Relaxed crystal structures

ZrSe3 (P21/m), relaxed in PBE:
{"group": "P2_1/m", "cell": {"a": 5.483, "b": 3.78, "c": 10.307, "beta": 96.09}, "sites": [["Zr", "2e", 0.2211, 0.25, 0.3553], ["Se", "2e", 0.0269, 0.25, 0.8039], ["Se", "2e", 0.5939, 0.25, 0.8036], ["Se", "2e", 0.74, 0.25, 0.4498]]}

Hf2ZrS6 (P-31m), relaxed in PBE:
{"group": "P-31m", "cell": {"a": 6.344, "c": 6.833}, "sites": [["Zr", "1a", 0, 0, 0], ["Hf", "2c", "1/3", "2/3", 0], ["S", "6k", 0.3357, 0, 0.2118]]}

ZrSiS (P4/nmm), relaxed in PBE:
{"group": "P4/nmm", "origin": 2, "cell": {"a": 3.551, "c": 8.153}, "sites": [["Si", "2a", 0.75, 0.25, 0], ["Zr", "2c", 0.25, 0.25, 0.2687], ["S", "2c", 0.25, 0.25, 0.6222]]}

ZrTa2S6 (P-31m), relaxed in PBE:
{"group": "P-31m", "cell": {"a": 6.008, "c": 6.661}, "sites": [["Zr", "1a", 0, 0, 0], ["Ta", "2c", "1/3", "2/3", 0], ["S", "6k", 0.3444, 0, 0.2274]]}

Zr2BS (P63/mmc), relaxed in PBE:
{"group": "P6_3/mmc", "cell": {"a": 3.519, "c": 12.312}, "sites": [["B", "2a", 0, 0, 0], ["Zr", "4f", "1/3", "2/3", 0.1056], ["S", "2d", "1/3", "2/3", 0.75]]}

Zr6B2S7 (P-31m), relaxed in PBE:
{"group": "P-31m", "cell": {"a": 6.272, "c": 9.75}, "sites": [["S", "1a", 0, 0, 0], ["B", "2c", "1/3", "2/3", 0], ["Zr", "6k", 0.3534, 0, 0.1501], ["S", "6k", 0.6746, 0, 0.2991]]}

ZrTaS3 (P-31m), relaxed in PBE:
{"group": "P-31m", "cell": {"a": 5.899, "c": 13.506}, "sites": [["Zr", "2c", "1/3", "2/3", 0], ["Zr", "2e", 0, 0, 0.2544], ["Ta", "4h", "1/3", "2/3", 0.2494], ["S", "6k", 0.3389, 0, 0.1284], ["S", "6k", 0.349, 0, 0.3645]]}

Ba2ZrS4 (I4/mmm), relaxed in PBE:
{"group": "I4/mmm", "cell": {"a": 4.994, "c": 15.802}, "sites": [["Zr", "2a", 0, 0, 0], ["Ba", "4e", 0, 0, 0.3584], ["S", "4c", 0, 0.5, 0], ["S", "4e", 0, 0, 0.1635]]}

ZrS (P4/nmm), relaxed in PBE:
{"group": "P4/nmm", "origin": 2, "cell": {"a": 3.607, "c": 5.532}, "sites": [["Zr", "2c", 0.25, 0.25, 0.1875], ["S", "2c", 0.25, 0.25, 0.7036]]}
